Relaxed surfaces of CuKCr2O4 (P-3m1)

Miller indices refer to the conventional cell with roughly a = 3.0 Å, c = 11.7 Å. A slab's termination, or an adsorbate's site, needn't be the most stable one. Unless it was free, the lattice is the bulk crystal's, which may come from another functional.

A (01-12) slab (16 Cr, 8 Cu, 8 K and 32 O atoms), relaxed in r2SCAN+U:
64
Lattice="3.0274 0 0 0 12.7587 0 0 0 33.764" pbc="T T F"
O 0 5.963 7.953
K 1.514 10.561 7.998
Cr 1.514 7.095 8.362
O 0 0.037 8.541
O 0 8.459 8.573
Cu 0 4.291 8.698
Cr 1.514 1.204 9.004
O 0 2.528 9.286
O 1.514 7.04 10.271
Cr 0 8.312 10.594
K 0 11.609 10.811
O 1.514 1.062 10.925
Cu 1.514 5.304 10.934
O 1.514 9.574 10.925
Cr 0 2.372 11.282
O 1.514 3.607 11.681
O 0 8.081 12.577
Cr 1.514 9.329 12.948
O 0 2.147 13.29
Cu 0 6.388 13.317
O 0 10.614 13.321
K 1.514 12.73 13.268
Cr 1.514 3.439 13.677
O 0 4.692 14.052
O 1.514 9.142 14.939
Cr 0 10.392 15.335
K 0 1.06 15.678
O 1.514 3.202 15.683
Cu 1.514 7.445 15.687
O 1.514 11.688 15.693
Cr 0 4.5 16.045
O 1.514 5.75 16.44
O 0 10.198 17.325
Cr 1.514 11.447 17.703
K 1.514 2.139 18.081
O 0 4.28 18.058
Cu 0 8.51 18.071
O 0 12.74 18.082
Cr 1.514 5.571 18.435
O 0 6.821 18.813
O 1.514 11.271 19.701
Cr 0 12.524 20.089
O 1.514 5.327 20.447
Cu 1.514 9.567 20.445
O 1.514 1.065 20.459
K 0 3.227 20.495
Cr 0 6.618 20.8
O 1.514 7.865 21.191
O 0 12.346 22.081
Cr 1.514 0.822 22.463
O 0 2.123 22.847
O 0 6.395 22.821
Cu 0 10.653 22.815
K 1.514 4.354 22.962
Cr 1.514 7.65 23.18
O 0 8.924 23.471
O 1.514 0.673 24.464
Cr 0 1.991 24.772
Cu 1.514 11.66 25.041
O 1.514 3.16 25.234
O 1.514 7.471 25.199
Cr 0 8.841 25.373
K 0 5.378 25.795
O 1.514 9.978 25.776

A (0001) slab (8 Cr, 4 Cu, 4 K and 16 O atoms), relaxed in r2SCAN+U:
32
Lattice="3.0274 0 0 0 10.4443 0 0 0 27.2124" pbc="T T F"
K 1.514 2.634 7.995
K 1.514 7.857 7.995
O 0 1.773 9.763
O 1.514 4.357 9.767
O 0 6.995 9.763
O 1.514 9.579 9.767
Cr 1.514 0.874 10.755
Cr 0 3.522 10.786
Cr 1.514 6.096 10.755
Cr 0 8.744 10.786
O 0 0.036 11.765
O 1.514 2.627 11.764
O 0 5.258 11.765
O 1.514 7.849 11.764
Cu 0 0.063 13.604
Cu 1.514 2.604 13.608
Cu 0 5.285 13.604
Cu 1.514 7.827 13.608
O 0 0.043 15.44
O 0 5.265 15.44
O 1.514 2.628 15.456
O 1.514 7.85 15.456
Cr 1.514 4.38 16.419
Cr 1.514 9.602 16.419
Cr 0 1.779 16.465
Cr 0 7.001 16.465
O 0 3.529 17.421
O 0 8.751 17.421
O 1.514 0.895 17.471
O 1.514 6.118 17.471
K 0 -0.001 19.223
K 0 5.221 19.223

A (01-11) slab (32 Cr, 16 Cu, 16 K and 64 O atoms), relaxed in r2SCAN+U:
128
Lattice="12.0725 0 0 4.5399 11.946 0 0 0 25.7791" pbc="T T F"
K 4.542 7.775 6.339
K 10.578 7.775 6.339
O 6.02 8.663 8.112
O 9.084 8.661 8.098
O 12.056 8.663 8.112
O 15.12 8.661 8.098
O 1.51 2.364 8.739
O 4.522 2.369 8.713
O 7.546 2.364 8.739
O 10.559 2.369 8.713
Cr 4.531 9.605 8.947
Cr 7.555 9.567 8.91
Cr 10.567 9.605 8.947
Cr 13.591 9.567 8.91
Cu 1.514 0.616 9.243
Cu 4.514 0.624 9.223
Cu 7.55 0.616 9.243
Cu 10.55 0.624 9.223
Cr 3.018 3.362 9.424
Cr 6.031 3.361 9.413
Cr 9.055 3.362 9.424
Cr 12.068 3.361 9.413
O 6.054 10.752 9.568
O 9.05 10.764 9.556
O 12.09 10.752 9.568
O 15.086 10.764 9.556
O 4.527 4.641 9.873
O 7.541 4.622 9.896
O 10.563 4.641 9.873
O 13.577 4.622 9.896
K 3.004 6.735 9.884
K 6.041 6.738 9.902
K 9.04 6.735 9.884
K 12.077 6.738 9.902
O 7.539 8.913 10.735
O 13.575 8.913 10.735
O 4.522 8.937 10.753
O 10.559 8.937 10.753
O 3 2.94 11.291
O 6.02 2.949 11.285
O 9.036 2.94 11.291
O 12.056 2.949 11.285
Cr 6.041 10.109 11.436
Cr 9.041 10.114 11.422
Cr 12.077 10.109 11.436
Cr 15.077 10.114 11.422
Cu 3 1.119 11.632
Cu 6.02 1.118 11.63
Cu 9.036 1.119 11.632
Cu 12.056 1.118 11.63
Cr 7.533 4.149 11.842
Cr 13.57 4.149 11.842
Cr 4.506 4.153 11.824
Cr 10.542 4.153 11.824
O 4.521 11.249 12.043
O 10.557 11.249 12.043
O 7.541 11.26 12.041
O 13.577 11.26 12.041
O 3.004 5.349 12.41
O 6.017 5.331 12.422
O 9.04 5.349 12.41
O 12.053 5.331 12.422
K 4.509 7.417 12.892
K 7.528 7.418 12.884
K 10.546 7.417 12.892
K 13.565 7.418 12.884
O 6.017 9.486 13.366
O 9.038 9.504 13.356
O 12.053 9.486 13.366
O 15.074 9.504 13.356
O 1.479 3.576 13.742
O 4.499 3.586 13.73
O 7.515 3.576 13.742
O 10.535 3.586 13.73
Cr 4.514 10.685 13.95
Cr 7.523 10.683 13.939
Cr 10.551 10.685 13.95
Cr 13.559 10.683 13.939
Cu 1.482 1.771 14.148
Cu 4.494 1.771 14.146
Cu 7.518 1.771 14.148
Cu 10.53 1.771 14.146
Cr 2.988 4.726 14.34
Cr 9.024 4.726 14.34
Cr 6.007 4.722 14.356
Cr 12.044 4.722 14.356
O 6.022 11.896 14.487
O 9.034 11.886 14.493
O 12.058 11.896 14.487
O 15.07 11.886 14.493
O 4.497 5.903 15.045
O 7.518 5.919 15.019
O 10.533 5.903 15.045
O 13.555 5.919 15.019
K 5.999 8.099 15.888
K 9.031 8.097 15.883
K 12.035 8.099 15.888
K 15.067 8.097 15.883
O 4.493 10.2 15.896
O 7.515 10.207 15.89
O 10.53 10.2 15.896
O 13.551 10.207 15.89
O 2.986 4.081 16.207
O 5.979 4.069 16.221
O 9.022 4.081 16.207
O 12.015 4.069 16.221
Cr 6 11.473 16.354
Cr 9.026 11.472 16.364
Cr 12.036 11.473 16.354
Cr 15.062 11.472 16.364
Cu 2.981 2.271 16.535
Cu 9.017 2.271 16.535
Cu 5.984 2.264 16.554
Cu 12.02 2.264 16.554
Cr 7.498 5.232 16.817
Cr 13.534 5.232 16.817
Cr 4.486 5.262 16.875
Cr 10.522 5.262 16.875
O 2.97 0.523 17.042
O 9.007 0.523 17.042
O 5.993 0.52 17.065
O 12.029 0.52 17.065
O 2.946 6.167 17.665
O 6.018 6.172 17.676
O 8.982 6.167 17.665
O 12.054 6.172 17.676
K 7.506 7.038 19.446
K 13.542 7.038 19.446

A (01-13) slab (40 Cr, 20 Cu, 20 K and 80 O atoms), relaxed in r2SCAN+U:
160
Lattice="12.0725 0 0 1.5032 14.0612 0 0 0 26.4122" pbc="T T F"
K 1.53 5.576 7.031
K 7.567 5.576 7.031
O 3.04 1.505 8.002
O 6.035 1.499 7.981
O 9.076 1.505 8.002
O 12.071 1.499 7.981
Cr 4.54 2.724 8.22
Cr 10.577 2.724 8.22
O 3.017 4.04 8.19
O 6.058 4.047 8.169
O 9.053 4.04 8.19
O 12.094 4.047 8.169
Cr 1.516 2.655 8.253
Cr 7.552 2.655 8.253
Cu 6.023 0.019 9.036
Cu 12.059 0.019 9.036
Cu 3.044 0.02 9.054
Cu 9.08 0.02 9.054
K 3.031 7.694 9.579
K 6.012 7.692 9.571
K 9.068 7.694 9.579
K 12.048 7.692 9.571
O 1.504 9.912 9.607
O 4.524 9.925 9.621
O 7.54 9.912 9.607
O 10.56 9.925 9.621
Cr 3.01 11.152 9.89
Cr 6.035 11.151 9.898
Cr 9.046 11.152 9.89
Cr 12.071 11.151 9.898
O 1.505 12.488 9.969
O 4.523 12.483 9.984
O 7.541 12.488 9.969
O 10.56 12.483 9.984
O 1.505 3.03 10.124
O 4.521 3.02 10.11
O 7.542 3.03 10.124
O 10.558 3.02 10.11
Cr 6.022 4.345 10.15
Cr 12.058 4.345 10.15
Cr 3.024 4.348 10.166
Cr 9.06 4.348 10.166
O 1.503 5.671 10.244
O 7.54 5.671 10.244
O 4.525 5.676 10.275
O 10.561 5.676 10.275
Cu 1.503 1.464 11.125
Cu 4.52 1.454 11.096
Cu 7.54 1.464 11.125
Cu 10.556 1.454 11.096
O 3.003 11.347 11.807
O 6.021 11.333 11.816
O 9.04 11.347 11.807
O 12.057 11.333 11.816
Cr 1.49 12.695 11.963
Cr 4.518 12.695 11.976
Cr 7.526 12.695 11.963
Cr 10.554 12.695 11.976
O 6.024 4.485 12.149
O 12.061 4.485 12.149
K 1.492 9.164 12.07
K 4.511 9.168 12.083
K 7.528 9.164 12.07
K 10.548 9.168 12.083
O 3.003 13.973 12.143
O 6.023 13.98 12.123
O 9.039 13.973 12.143
O 12.059 13.98 12.123
O 2.996 4.479 12.16
O 9.033 4.479 12.16
Cr 1.496 5.791 12.279
Cr 4.505 5.782 12.278
Cr 7.532 5.791 12.279
Cr 10.541 5.782 12.278
O 3.003 7.126 12.412
O 6.017 7.113 12.425
O 9.039 7.126 12.412
O 12.054 7.113 12.425
Cu 2.988 2.934 13.204
Cu 6.03 2.933 13.204
Cu 9.025 2.934 13.204
Cu 12.066 2.933 13.204
O 1.484 12.815 13.985
O 4.502 12.802 13.999
O 7.52 12.815 13.985
O 10.538 12.802 13.999
Cr 1.495 0.078 14.142
Cr 4.504 0.083 14.122
Cr 7.531 0.078 14.142
Cr 10.54 0.083 14.122
O 2.996 1.389 14.248
O 9.032 1.389 14.248
O 6.02 1.382 14.26
O 12.056 1.382 14.26
O 1.481 5.948 14.274
O 7.517 5.948 14.274
O 4.501 5.955 14.28
O 10.537 5.955 14.28
K 2.991 10.764 14.335
K 6.012 10.761 14.333
K 9.027 10.764 14.335
K 12.049 10.761 14.333
Cr 2.986 7.233 14.435
Cr 6.013 7.233 14.448
Cr 9.023 7.233 14.435
Cr 12.049 7.233 14.448
O 1.484 8.595 14.595
O 4.5 8.581 14.605
O 7.52 8.595 14.595
O 10.536 8.581 14.605
Cu 1.48 4.402 15.282
Cu 4.495 4.413 15.315
Cu 7.517 4.402 15.282
Cu 10.532 4.413 15.315
O 4.496 0.206 16.121
O 10.532 0.206 16.121
O 1.473 0.181 16.18
O 7.51 0.181 16.18
Cr 2.983 1.517 16.242
Cr 9.019 1.517 16.242
Cr 6.004 1.523 16.259
Cr 12.04 1.523 16.259
O 1.478 2.844 16.275
O 4.492 2.839 16.308
O 7.514 2.844 16.275
O 10.528 2.839 16.308
O 2.981 7.445 16.427
O 5.998 7.439 16.441
O 9.018 7.445 16.427
O 12.034 7.439 16.441
Cr 1.469 8.776 16.513
Cr 4.493 8.777 16.521
Cr 7.505 8.776 16.513
Cr 10.53 8.777 16.521
O 2.979 10.007 16.797
O 6 10.012 16.797
O 9.015 10.007 16.797
O 12.036 10.012 16.797
K 1.451 12.236 16.835
K 4.512 12.236 16.836
K 7.487 12.236 16.835
K 10.548 12.236 16.836
Cu 2.993 5.846 17.355
Cu 5.975 5.848 17.374
Cu 9.029 5.846 17.355
Cu 12.011 5.848 17.374
Cr 1.458 3.207 18.145
Cr 7.494 3.207 18.145
O 2.962 1.827 18.219
O 5.995 1.817 18.239
O 8.998 1.827 18.219
O 12.032 1.817 18.239
Cr 4.482 3.145 18.198
Cr 10.519 3.145 18.198
O 2.976 4.361 18.407
O 5.981 4.367 18.428
O 9.013 4.361 18.407
O 12.017 4.367 18.428
K 1.474 0.291 19.377
K 7.511 0.291 19.377
